Relaxed structures: amorphous SiO2/HfO2 with an oxide layer of 50% C and 50% Ga

Each slab has the added oxide between SiO2 below and HfO2 above. Learned potentials melted, quenched and relaxed it. DFT then relaxed only its middle, for up to 12 steps.

A slab (C4Ga4Hf24O110Si24), relaxed in r2SCAN:
166
Lattice="10.5 0 0 0 10.5 0 0 0 29" pbc="T T F"
O 5.556 5.339 5.072
O 2.915 6.08 5.099
O 3.831 10.454 5.112
O 4.749 7.971 5.193
O 6.627 9.704 5.216
O 1.243 9.675 5.347
O 7.293 3.114 5.625
Si 4.431 6.442 5.578
O 9.223 9.119 5.615
O 1.045 4.351 5.733
O 0.517 7.113 5.731
Si 5.069 9.499 5.652
Si 2.395 0.167 5.91
O 1.891 1.73 5.965
O 9.864 2.401 6.036
Si 1.555 5.878 5.989
Si 6.113 4.17 6.071
Si 0.204 8.68 6.123
Si 7.862 9.688 6.293
Si 0.844 2.901 6.47
O 4.822 3.277 6.543
Si 8.362 2.306 6.602
O 8.015 0.734 6.781
O 4.457 6.346 7.192
O 5.171 9.845 7.251
O 6.718 4.893 7.41
O 2.683 10.059 7.397
O 7.599 8.615 7.508
O 1.917 5.953 7.57
O 0.293 8.938 7.73
Si 4.509 2.993 8.123
O 8.348 3.036 8.073
O 0.941 3.118 8.083
Si 4.021 10.445 8.232
O 3.85 1.557 8.322
Si 3.371 5.82 8.255
Si 7.117 3.914 8.653
O 3.652 4.265 8.672
O 5.905 2.873 8.902
Si 7.557 8.5 9.131
Si 0.121 8.84 9.349
Si 0.776 3.693 9.601
O 3.684 6.758 9.555
O 6.942 7.077 9.601
O 9.071 8.566 9.681
O 4.076 9.894 9.712
O 6.649 9.594 9.899
O 9.882 4.463 10.03
O 1.756 4.965 10.005
O 0.972 7.609 10.04
O 0.513 10.264 10.037
O 7.296 4.562 10.073
O 9.037 1.728 10.4
O 1.071 2.364 10.493
Si 0.041 1.121 10.781
Si 6.964 5.965 10.768
Si 5.282 9.686 10.777
Si 1.455 6.305 10.87
Si 4.22 6.867 11.09
O 5.471 5.879 11.418
O 4.811 8.302 11.49
Si 9.492 4.961 11.557
O 8.281 6.053 11.719
O 5.395 0.308 11.87
O 2.766 6.582 11.869
Si 8.803 2.081 12.015
O 0.361 5.817 12.008
O 10.094 1.075 12.378
O 9.226 3.626 12.399
O 2.401 0.07 12.463
O 7.33 1.893 12.528
Si 5.84 1.397 13.012
O 4.741 2.543 13.106
O 7.501 8.726 13.262
C 2.924 9.924 13.277
O 0.618 8.235 13.643
O 3.452 9.213 14.032
O 2.491 4.099 14.063
Hf 1.659 5.787 14.1
C 6.806 8.552 14.172
C 0.01 8.963 14.326
O 6.059 0.682 14.423
Ga 3.6 2.748 14.553
O 10.398 5.523 14.79
O 10.013 2.298 14.987
O 9.892 9.677 14.981
O 6.09 8.353 15.071
O 2.731 1.27 15.209
O 2.567 6.683 15.484
C 9.314 3.012 15.555
O 4.725 2.96 16.059
O 8.609 3.763 16.116
O 7.967 6.757 16.085
Ga 9.479 5.857 16.294
Hf 6.041 1.208 16.364
O 7.987 0.93 16.753
O 1.798 9.209 16.942
Hf 2.695 0.528 16.992
Ga 2.849 7.65 16.955
O 4.677 0.011 17.118
O 4.617 7.881 17.332
Hf 6.524 7.173 17.358
O 0.585 1.246 17.675
O 10.461 5.557 17.721
Ga 9.404 0.421 17.76
O 5.9 5.279 17.825
O 6.008 2.307 18.037
Hf 4.432 3.708 18.04
O 9.777 9.127 18.188
O 6.859 8.987 18.271
O 3.052 2.078 18.365
O 2.787 4.7 18.478
O 2.204 7.269 18.673
O 7.884 6.803 18.966
Hf 4.827 9.184 19.074
O 2.948 9.941 19.124
Hf 1.162 5.574 19.223
Hf 1.169 8.967 19.165
O 8.405 0.354 19.456
Hf 1.365 1.998 19.451
O 8.083 3.561 19.517
Hf 7.071 1.811 19.597
Hf 6.958 5.103 19.586
Hf 8.379 8.71 19.584
O 0.473 3.7 19.902
O 0.469 0.272 20.03
O 5.59 0.327 19.987
O 5.363 3.81 19.954
O 5.338 7.442 19.957
O 10.477 7.418 19.998
O 1.488 2.024 21.584
O 6.738 2.024 21.582
O 1.489 5.524 21.587
O 6.739 5.526 21.584
O 1.492 9.019 21.589
O 6.74 9.022 21.585
O 4.212 2.032 21.778
O 9.461 2.023 21.776
O 4.21 5.535 21.78
O 9.462 5.527 21.78
O 4.212 9.029 21.78
O 9.463 9.024 21.78
Hf 0.077 0.275 22.067
Hf 5.327 0.28 22.066
Hf 0.077 3.775 22.067
Hf 5.326 3.783 22.066
Hf 0.081 7.276 22.072
Hf 5.329 7.281 22.069
Hf 2.741 2.03 23.168
Hf 7.989 2.023 23.167
Hf 2.741 5.531 23.172
Hf 7.992 5.525 23.169
Hf 2.744 9.028 23.173
Hf 7.992 9.024 23.169
O 1.446 0.28 23.542
O 6.694 0.278 23.541
O 1.445 3.781 23.542
O 6.695 3.779 23.541
O 1.45 7.275 23.547
O 6.7 7.276 23.543
O 3.887 0.282 23.591
O 9.137 0.274 23.591
O 3.888 3.782 23.592
O 9.136 3.772 23.59
O 3.893 7.283 23.599
O 9.141 7.276 23.597

A slab (C4Ga4Hf24O110Si24), relaxed in r2SCAN:
166
Lattice="10.5 0 0 0 10.5 0 0 0 29" pbc="T T F"
O 7.792 6.409 5.062
O 9.318 0.576 5.175
O 6.5 4.325 5.215
O 5.131 6.697 5.17
O 0.735 9.336 5.199
O 4.4 3.028 5.252
O 9.634 3.344 5.346
O 1.735 3.892 5.437
O 7.236 1.981 5.5
O 2.828 7.731 5.459
Si 6.416 5.857 5.636
O 10.344 5.91 5.553
Si 8.843 1.992 5.835
Si 5.953 2.95 5.817
O 9.013 8.357 5.815
Si 9.833 9.723 5.912
Si 0.259 4.372 5.956
Si 9.035 6.769 6.017
Si 2.049 9.017 6.057
Si 3.193 3.701 6.165
O 2.794 10.474 6.164
Si 3.943 6.858 6.272
O 3.531 5.275 6.646
O 3.059 2.506 7.287
O 6.294 5.914 7.266
O 9.304 1.963 7.404
O 5.747 2.725 7.406
Si 2.815 0.906 7.517
O 4.352 7.884 7.509
O 1.593 8.544 7.539
O 9.842 10.011 7.512
O 0.318 4.396 7.583
O 8.743 6.346 7.59
Si 10.226 0.905 8.239
O 1.346 0.961 8.208
O 3.918 0.04 8.402
Si 7.461 5.685 8.368
O 7.516 4.09 8.685
Si 4.253 8.945 8.784
Si 6.297 2.992 8.913
Si 0.557 5.02 9.026
O 1.517 6.323 8.968
Si 1.582 7.939 9.027
O 6.923 1.653 9.545
O 7.127 6.614 9.616
O 2.991 8.419 9.684
O 5.64 8.833 9.664
O 9.86 0.966 9.792
O 1.246 3.787 9.799
O 0.274 8.497 9.779
O 5.09 3.503 9.915
O 9.739 5.416 9.921
Si 6.801 7.97 10.427
O 8.191 8.864 10.602
Si 9.78 8.629 11.041
Ga 7.451 1.211 11.164
Si 10.243 1.059 11.375
Si 1.412 3.586 11.386
Si 4.563 3.646 11.471
Si 9.648 5.626 11.543
O 1.03 2.016 11.698
O 2.965 3.987 11.661
O 10.298 9.969 11.845
O 9.89 7.223 11.868
O 6.386 7.352 11.869
O 8.939 1.75 12.001
O 0.358 4.648 12.123
O 5.468 4.853 12.086
O 8.15 5.284 12.066
O 4.682 2.245 12.274
O 6.484 0.418 12.412
O 2.792 6.985 12.422
Si 6.672 5.868 12.521
Si 5.649 1.458 13.348
C 2.954 6.309 13.35
O 6.552 2.653 13.971
O 6.638 6.068 14.114
O 2.18 2.693 14.337
O 3.115 5.651 14.3
O 5.029 0.544 14.539
O 0.709 7.498 14.66
O 9.919 0.885 14.833
C 8.852 0.527 15.073
O 7.794 0.098 15.331
C 1.659 3.167 15.25
Ga 6.458 3.53 15.541
C 0.858 8.28 15.492
Hf 6.423 6.815 15.952
O 8.16 3.518 16.197
O 1.128 3.654 16.171
O 5.348 8.456 16.248
O 8.194 7.609 16.319
O 1.024 9.091 16.319
Hf 5.661 0.341 16.402
O 5.252 2.34 16.494
O 5.598 4.929 16.474
O 4.169 10.398 17.636
O 7.139 1.389 17.799
O 2.985 4.72 17.931
O 10.335 1.946 18.04
Hf 8.495 3.033 18.014
Hf 4.707 3.546 18.058
O 6.489 6.935 18.109
O 3.066 2.262 18.168
O 10.355 7.378 18.235
O 3.067 7.619 18.197
Hf 8.381 8.069 18.227
O 6.761 9.488 18.178
Hf 4.934 8.504 18.372
Hf 1.348 3.416 18.545
Ga 1.389 8.332 18.607
O 9.882 4.459 18.659
O 6.913 4.043 18.758
O 9.012 9.758 19.223
O 1.536 10.069 19.154
Hf 3.37 0.717 19.451
Hf 6.761 0.548 19.558
Hf 10.287 0.699 19.61
Hf 3.114 5.971 19.561
Hf 6.517 5.716 19.704
Ga 10.344 5.97 19.707
O 5.107 1.943 19.802
O 4.732 4.721 19.77
O 8.415 6.819 19.945
O 4.913 9.884 19.924
O 1.474 4.8 19.965
O 8.476 1.825 20.053
O 1.474 1.998 20.095
O 4.947 7.193 20.065
O 1.456 7.272 20.157
O 3.226 0.777 21.722
O 6.727 0.778 21.724
O 10.229 0.776 21.722
O 3.229 6.029 21.714
O 6.73 6.029 21.716
O 10.229 6.028 21.714
O 3.225 3.303 21.909
O 6.727 3.305 21.912
O 10.229 3.303 21.912
O 3.233 8.556 21.911
O 6.732 8.557 21.908
O 10.228 8.555 21.912
Hf 1.477 2.186 22.204
Hf 4.976 2.189 22.202
Hf 8.477 2.188 22.203
Hf 1.481 7.44 22.195
Hf 4.982 7.44 22.195
Hf 8.479 7.439 22.198
Hf 3.228 4.776 23.298
Hf 6.729 4.776 23.299
Hf 10.23 4.776 23.299
Hf 3.231 10.023 23.305
Hf 6.73 10.024 23.305
Hf 10.229 10.023 23.306
O 1.476 0.816 23.68
O 4.974 0.821 23.678
O 8.48 0.819 23.678
O 1.479 3.626 23.729
O 4.976 3.631 23.724
O 8.477 3.628 23.727
O 1.477 6.069 23.667
O 4.979 6.071 23.669
O 8.481 6.069 23.672
O 1.481 8.874 23.725
O 4.984 8.877 23.727
O 8.477 8.875 23.73

A slab (C4Ga4Hf24O110Si24), relaxed in r2SCAN:
166
Lattice="10.5 0 0 0 10.5 0 0 0 30" pbc="T T F"
O 3.676 7.601 5.484
O 3.082 10.198 5.617
O 5.307 5.463 5.699
O 2.122 2.226 5.78
O 2.661 4.949 5.774
O 0.123 4.007 5.975
O 5.762 9.239 5.99
Si 3.829 6.07 6.081
O 0.396 0.261 6.208
O 7.866 4.524 6.232
O 7.292 7.121 6.224
Si 4.127 9.036 6.163
O 8.884 2.026 6.333
Si 1.704 3.715 6.337
O 8.358 9.813 6.287
Si 1.979 0.696 6.356
Si 6.698 5.622 6.58
Si 9.169 3.607 6.658
Si 7.172 8.71 6.656
Si 9.377 0.523 6.786
O 3.804 6.419 7.663
O 4.008 9.13 7.779
O 1.901 3.538 7.939
O 2.336 0.606 7.951
O 6.119 5.39 8.131
O 9.402 3.874 8.243
O 7.287 8.563 8.29
O 9.405 0.626 8.413
O 8.967 6.445 8.526
Si 3.455 10.267 8.775
Si 4.685 5.792 8.855
Si 9.754 5.168 9.148
O 0.86 5.498 9.2
Si 8.414 7.812 9.201
O 4.608 0.813 9.297
Si 2.016 4.313 9.345
O 3.6 4.729 9.478
O 9.68 8.83 9.488
Si 9.835 10.427 9.789
O 2.86 9.43 10.023
O 5.051 6.783 10.067
O 0.742 0.524 10.291
O 1.585 3.421 10.61
O 9.122 4.753 10.559
O 7.889 7.467 10.707
O 8.807 0.385 10.938
Si 4.908 1.214 10.856
O 6.476 1.379 11.061
O 4.295 2.675 11.254
O 6.477 4.256 11.315
Ga 1.155 1.894 11.353
Si 3.173 9.366 11.605
Si 8.073 4.347 11.701
Si 4.757 6.764 11.662
O 4.264 0.072 11.827
Si 7.867 1.294 11.851
Si 5.044 3.898 12.014
O 3.669 7.887 12.001
O 8.472 2.803 12.1
O 4.219 5.29 12.111
Si 7.665 7.16 12.289
O 6.065 7.138 12.504
O 1.902 9.553 12.55
O 8.191 5.652 12.69
O 0.841 6.393 12.724
O 1.306 1.528 13.085
O 7.664 0.457 13.206
O 8.249 8.301 13.272
O 5.213 3.322 13.535
C 1.539 6.629 13.617
O 10.11 10.048 13.639
Si 1.156 10.498 13.639
Si 8.546 9.775 13.9
O 7.146 3.51 14.544
O 2.231 6.859 14.523
C 5.851 3.761 14.636
O 5.05 8.256 15.061
O 1.776 10.181 15.103
O 8.209 9.94 15.469
O 9.268 2.309 15.579
O 5.28 4.247 15.576
Si 8.212 3.49 15.845
O 4.706 1.079 15.88
C 4.268 8.269 15.89
O 8.782 4.957 16.081
C 4.018 1.764 16.51
O 0.014 7.866 16.702
O 3.451 8.304 16.745
Hf 8.665 0.8 16.78
Hf 1.193 9.401 16.839
O 7.37 2.738 17.087
O 3.32 2.433 17.155
O 7.448 7.707 17.201
O 10.448 0.279 17.26
Hf 9.057 6.552 17.296
O 7.773 5.366 18.648
O 2.249 10.002 18.565
O 8.07 10.431 18.581
O 10.202 5.485 18.783
O 5.185 7.216 18.808
Hf 6.949 8.425 18.943
O 5.259 9.764 18.878
Hf 7.09 3.563 18.983
O 5.143 4.192 19.014
O 1.969 4.366 18.976
O 1.668 7.609 19.077
O 8.994 7.776 19.186
O 8.977 2.616 19.308
Ga 0.149 3.65 19.286
Hf 3.602 8.411 19.262
Ga 3.485 3.46 19.455
O 0.897 2.025 19.732
Ga 0.109 8.334 19.815
O 3.678 1.715 20.023
O 6.73 1.853 20.169
Hf 1.9 0.567 20.287
Hf 8.56 0.81 20.294
Hf 5.302 0.495 20.447
Hf 1.706 5.88 20.419
Hf 5.325 5.858 20.387
Hf 8.8 5.98 20.444
O 6.989 7.105 20.583
O 10.497 9.993 20.64
O 3.526 6.97 20.658
O 7.1 4.532 20.903
O 3.563 9.717 20.883
O 7.081 9.877 20.873
O 0.012 4.483 20.974
O 3.534 4.539 20.981
O 0.068 7.028 21.084
O 1.791 0.449 22.54
O 5.291 0.452 22.534
O 8.782 0.451 22.536
O 1.793 5.7 22.544
O 5.296 5.703 22.546
O 8.785 5.702 22.548
O 1.796 3.172 22.733
O 5.293 3.175 22.738
O 8.791 3.175 22.736
O 1.794 8.422 22.736
O 5.297 8.421 22.739
O 8.793 8.421 22.736
Hf 0.044 4.288 23.025
Hf 3.544 4.288 23.027
Hf 7.042 4.291 23.03
Hf 0.043 9.536 23.021
Hf 3.546 9.535 23.02
Hf 7.044 9.537 23.02
Hf 1.793 1.699 24.123
Hf 5.292 1.697 24.123
Hf 8.79 1.701 24.122
Hf 1.795 6.951 24.128
Hf 5.296 6.95 24.132
Hf 8.793 6.952 24.132
O 0.036 0.404 24.492
O 3.546 0.401 24.493
O 7.039 0.404 24.494
O 0.044 2.844 24.545
O 0.045 5.654 24.5
O 3.544 5.654 24.502
O 7.041 5.654 24.51
O 3.541 2.844 24.552
O 7.042 2.846 24.552
O 0.044 8.097 24.55
O 3.545 8.096 24.55
O 7.047 8.099 24.554

A slab (C4Ga4Hf24O110Si24), relaxed in r2SCAN:
166
Lattice="10.5 0 0 0 10.5 0 0 0 30" pbc="T T F"
O 2.317 4.683 5.434
O 4.77 3.497 5.627
O 10.159 4.002 5.596
O 4.715 6.122 5.705
O 7.372 3.883 5.986
Si 3.841 4.795 6.026
O 1.594 2.268 6.208
Si 1.159 3.825 6.223
O 6.919 7.622 6.238
O 6.469 1.469 6.46
Si 6.066 3.047 6.51
Si 8.874 3.632 6.548
O 2.811 0.039 6.58
O 8.157 9.908 6.581
Si 5.41 7.195 6.715
O 8.982 2.022 6.841
O 4.389 8.449 6.782
O 9.612 7.793 6.995
Si 7.846 0.887 7.137
Si 8.081 8.376 7.122
Si 2.26 1.358 7.356
Si 3.17 9.232 7.473
O 3.602 4.779 7.625
O 1.856 8.238 7.64
O 1.033 4.197 7.809
O 8.996 4.578 7.87
O 5.712 3.369 8.082
Si 0.318 7.854 8.116
O 3.384 2.216 8.169
O 5.585 6.609 8.229
O 1.217 0.791 8.459
Si 4.162 3.597 8.568
O 7.768 0.681 8.723
Si 10.361 4.846 8.723
O 7.567 8.204 8.681
O 3.718 9.927 8.85
O 0.245 6.421 8.889
O 10.392 9.069 9.092
Si 6.49 7.23 9.393
Si 0.88 10.297 9.73
O 3.868 4.097 10.053
O 10.009 4.08 10.106
Si 3.813 0.202 10.222
Si 7.13 0.94 10.227
O 7.214 6.036 10.197
O 5.505 0.549 10.261
O 5.442 7.922 10.425
O 7.725 2.466 10.577
O 2.244 9.945 10.612
O 10.493 0.669 10.762
O 3.369 1.613 10.87
Si 8.91 3.466 11.161
O 7.737 10.491 11.433
Si 4.213 4.476 11.581
O 5.803 4.3 11.739
Si 6.934 5.458 11.695
O 3.887 6.079 11.814
Si 4.931 7.366 11.871
O 8.297 4.7 12.049
O 0.694 5.977 12.119
O 9.784 2.683 12.248
Si 0.076 1.291 12.259
Si 3.088 1.866 12.444
O 4.224 8.68 12.471
O 3.454 3.456 12.609
O 6.292 6.713 12.552
O 1.551 1.595 12.818
Si 8.208 10.298 12.97
C 1.179 6.216 13.137
O 9.733 0.311 13.229
O 4.001 0.767 13.25
O 8.424 8.659 13.308
Si 3.838 9.691 13.712
O 7.18 0.368 14.064
O 2.298 9.499 14.132
O 1.683 6.454 14.17
C 8.778 8.367 14.564
O 5.81 3.77 14.708
O 9.936 7.885 14.746
O 4.857 9.235 14.865
C 5.804 2.824 15.379
Ga 6.516 9.881 15.438
Hf 1.333 8.546 15.538
O 7.961 8.567 15.506
O 5.793 1.887 16.076
O 2.86 7.781 16.401
O 3.039 4.032 16.53
Ga 4.554 8.277 16.944
O 0.741 9.76 16.872
O 1.178 2.877 17.08
O 5.878 9.663 17.123
O 5.274 6.545 17.171
C 2.281 3.392 17.366
Ga 3.933 5.352 17.507
O 2.642 3.302 18.63
O 2.631 5.905 18.699
O 9.806 1.226 18.752
O 5.045 4.45 18.823
O 9.885 8.031 18.769
O 4.419 8.515 18.794
Hf 0.361 9.92 18.839
O 7.693 5.035 18.883
O 4.658 1.289 18.983
O 7.072 1.278 19
O 7.058 8.188 19.076
O 0.014 4.704 19.165
Hf 6.232 6.307 19.179
Hf 5.816 10.063 19.246
Hf 0.609 2.706 19.295
Hf 0.721 6.616 19.428
Ga 5.849 2.777 19.52
O 1.696 0.833 19.57
O 1.702 8.566 19.69
Hf 8.484 1.206 20.417
Hf 3.36 4.703 20.427
Hf 3.372 1.362 20.508
Hf 8.748 4.721 20.516
O 4.619 6.37 20.547
Hf 3.441 8.063 20.484
Hf 8.528 8.193 20.458
O 9.634 9.931 20.563
O 9.684 2.858 20.736
O 4.208 9.98 20.789
O 4.479 3.046 20.87
O 1.908 3.07 20.944
O 7.182 3.061 20.877
O 9.78 6.538 20.85
O 7.087 9.991 20.922
O 2.013 6.37 21.022
O 7.254 6.432 20.986
O 3.056 1.226 22.602
O 8.307 1.219 22.61
O 3.054 4.728 22.607
O 8.305 4.725 22.61
O 3.049 8.235 22.605
O 8.301 8.224 22.609
O 0.53 1.227 22.797
O 5.781 1.226 22.803
O 0.528 4.728 22.798
O 5.781 4.726 22.804
O 0.525 8.228 22.798
O 5.776 8.226 22.801
Hf 1.646 2.977 23.088
Hf 6.896 2.975 23.096
Hf 1.642 6.48 23.089
Hf 6.893 6.478 23.095
Hf 1.645 9.978 23.086
Hf 6.894 9.976 23.094
Hf 4.309 1.225 24.188
Hf 9.564 1.223 24.19
Hf 4.309 4.725 24.191
Hf 9.561 4.725 24.191
Hf 4.306 8.227 24.189
Hf 9.559 8.226 24.191
O 0.21 2.975 24.611
O 3.017 2.978 24.559
O 5.457 2.975 24.616
O 8.27 2.978 24.565
O 0.207 6.477 24.613
O 3.014 6.481 24.56
O 5.454 6.477 24.617
O 8.267 6.478 24.564
O 0.209 9.976 24.613
O 3.016 9.982 24.56
O 5.457 9.974 24.616
O 8.267 9.975 24.567

A slab (C4Ga4Hf24O110Si24), relaxed in r2SCAN:
166
Lattice="10.5 0 0 0 10.5 0 0 0 30" pbc="T T F"
O 1.498 8.148 5.443
O 9.318 9.075 5.545
O 4.139 8.991 5.573
O 6.758 9.815 5.813
O 3.448 6.298 5.863
Si 2.994 7.885 6.046
Si 0.307 8.926 6.234
O 0.81 10.486 6.338
Si 5.265 9.789 6.499
Si 8.231 9.89 6.471
O 5.073 0.924 6.674
O 8.931 0.849 6.863
O 4.364 3.748 6.904
O 0.397 2.699 7.116
Si 3.603 5.219 7.124
Si 0.012 1.104 7.226
Si 4.455 2.186 7.511
O 2.082 4.79 7.555
O 2.952 1.601 7.709
O 2.825 8.132 7.654
O 10.45 8.149 7.653
O 5.263 8.869 7.877
O 8.076 9.159 7.904
Si 1.056 3.74 8.224
O 4.382 6.175 8.232
O 8.307 6.559 8.324
Si 4.171 7.804 8.512
Si 9.045 8.014 8.482
O 0.596 0.721 8.724
O 5.297 2.321 8.91
Si 2.056 1.378 9.042
O 6.665 4.502 9.025
O 10.365 4.466 9.031
O 1.791 2.928 9.443
Si 7.565 5.76 9.517
O 8.191 1.092 9.828
Si 5.794 3.488 9.97
O 9.184 8.387 10.038
O 3.906 8.018 10.067
O 2.78 0.589 10.241
O 0.584 6.644 10.24
O 6.588 6.753 10.338
Si 10.3 5.215 10.442
O 8.702 5.349 10.601
C 8.835 1.211 10.789
O 4.457 4.08 10.759
Si 10.367 7.901 10.984
O 6.774 3.179 11.275
O 0.681 9.211 11.428
Si 4.063 8.266 11.648
O 9.491 1.337 11.741
O 0.376 4.463 11.734
Si 3.37 0.546 11.753
O 4.464 9.846 11.82
Si 6.573 6.902 11.959
O 3.939 1.959 12.175
Si 4.018 3.567 12.265
O 5.021 7.186 12.329
O 9.883 7.222 12.359
O 7.38 8.206 12.383
O 2.687 8.058 12.477
O 7.057 5.532 12.675
Si 6.806 3.929 12.766
Si 1.584 9.197 12.774
O 2.228 0.162 12.874
O 2.667 4.185 12.902
Si 1.083 4.441 13.189
O 5.252 3.825 13.295
O 7.851 3.26 13.784
Si 10.431 7.181 13.87
O 0.873 5.876 13.989
Ga 7.93 8.623 14.005
O 0.396 3.324 14.123
O 0.77 8.639 14.097
O 8.695 10.209 14.356
Ga 9.278 3.111 14.848
O 9.14 7.372 14.776
O 6.511 8.384 15.224
O 5.712 10.485 15.517
O 4.226 2.198 15.57
Ga 9.856 9.808 15.612
C 4.8 3.188 15.876
O 7.297 5.794 15.944
C 5.93 9.27 15.877
O 0.358 0.718 16.14
O 5.372 4.12 16.237
O 2.724 9.994 16.467
O 9.136 3.092 16.62
C 8.27 5.856 16.555
O 5.402 8.983 17.041
Si 1.561 0.422 17.127
Hf 4.36 0.431 17.102
O 9.493 8.871 17.075
O 9.259 5.866 17.196
O 2.455 1.723 17.582
O 5.078 1.729 18.491
O 1.145 10.107 18.53
Hf 9.253 3.42 18.554
O 7.375 4.36 18.748
O 0.578 4.569 18.699
O 7.413 7.144 18.68
O 3.746 4.319 18.768
O 3.992 7.209 18.754
O 7.385 9.633 18.84
O 0.555 7.49 18.925
Hf 9.091 8.347 18.853
O 4.01 9.839 18.862
Hf 2.115 3.258 19.049
Hf 5.758 8.27 19.098
Hf 2.352 8.328 19.195
O 7.963 1.983 19.312
O 0.16 2.083 19.29
Ga 6.205 2.975 19.433
Hf 3.998 5.65 20.237
Hf 7.489 0.386 20.339
Hf 0.746 0.52 20.324
Hf 7.5 5.726 20.272
Hf 0.46 5.859 20.31
Hf 4.232 0.654 20.398
O 2.5 1.685 20.37
O 5.744 6.832 20.541
O 9.186 6.933 20.486
O 9.411 9.913 20.536
O 2.309 6.862 20.596
O 5.746 4.315 20.738
O 9.276 4.399 20.666
O 5.888 1.652 20.846
O 2.188 4.353 20.806
O 2.268 9.593 20.801
O 5.749 9.579 20.771
O 4.029 0.248 22.425
O 7.549 0.25 22.43
O 0.544 0.255 22.431
O 0.546 5.505 22.426
O 4.045 5.501 22.429
O 7.527 5.503 22.43
O 0.539 2.982 22.628
O 4.038 2.971 22.612
O 7.534 2.977 22.618
O 0.544 8.228 22.618
O 4.042 8.224 22.62
O 7.546 8.228 22.628
Hf 2.292 4.095 22.909
Hf 5.784 4.097 22.913
Hf 9.287 4.093 22.911
Hf 2.293 9.345 22.911
Hf 5.792 9.339 22.91
Hf 9.296 9.346 22.917
Hf 0.54 1.509 24.014
Hf 4.036 1.508 24.006
Hf 7.537 1.511 24.009
Hf 0.544 6.761 24.009
Hf 4.041 6.757 24.013
Hf 7.54 6.757 24.015
O 2.288 0.217 24.386
O 5.787 0.217 24.373
O 9.294 0.218 24.388
O 2.293 2.659 24.437
O 5.784 2.657 24.437
O 9.282 2.658 24.436
O 2.293 5.467 24.38
O 5.786 5.465 24.391
O 9.289 5.467 24.377
O 2.291 7.909 24.439
O 5.791 7.907 24.44
O 9.296 7.907 24.44
